Relaxed surfaces of YN3ScNb (P3m1)

Miller indices refer to the conventional cell with roughly a = 3.2 Å, c = 7.9 Å. A slab's termination, or an adsorbate's site, needn't be the most stable one. Unless it was free, the lattice is the bulk crystal's, which may come from another functional.

A (01-12) slab (15 N, 5 Nb, 5 Sc and 5 Y atoms), relaxed in r2SCAN with the first 6 atoms held:
30
Lattice="3.232 0 0 0 9.7262 0 0 0 24.6215" pbc="T T F"
N 1.616 4.962 12.228
Y 0 3.233 12.303
Sc 0 6.539 12.258
N 1.616 8.135 12.276
Nb 0 9.689 12.323
N 1.616 1.484 12.394
Y 0 0.009 7.62
N 1.616 1.784 7.662
N 1.616 7.998 7.672
Sc 0 3.371 7.78
N 1.616 5.029 7.803
Nb 0 6.565 8.018
N 0 3.352 9.922
Y 1.616 1.597 9.989
Sc 1.616 4.922 10.032
Nb 1.616 8.061 9.992
N 0 9.612 10.018
N 0 6.502 10.074
Nb 1.616 1.579 14.59
N 0 3.135 14.642
Y 1.616 4.892 14.584
N 0 6.58 14.625
Sc 1.616 8.14 14.575
N 0 9.723 14.551
Sc 0 0.034 16.726
Nb 0 3.103 16.67
N 1.616 8.182 16.833
N 1.616 1.618 16.866
N 1.616 4.626 16.948
Y 0 6.494 16.98
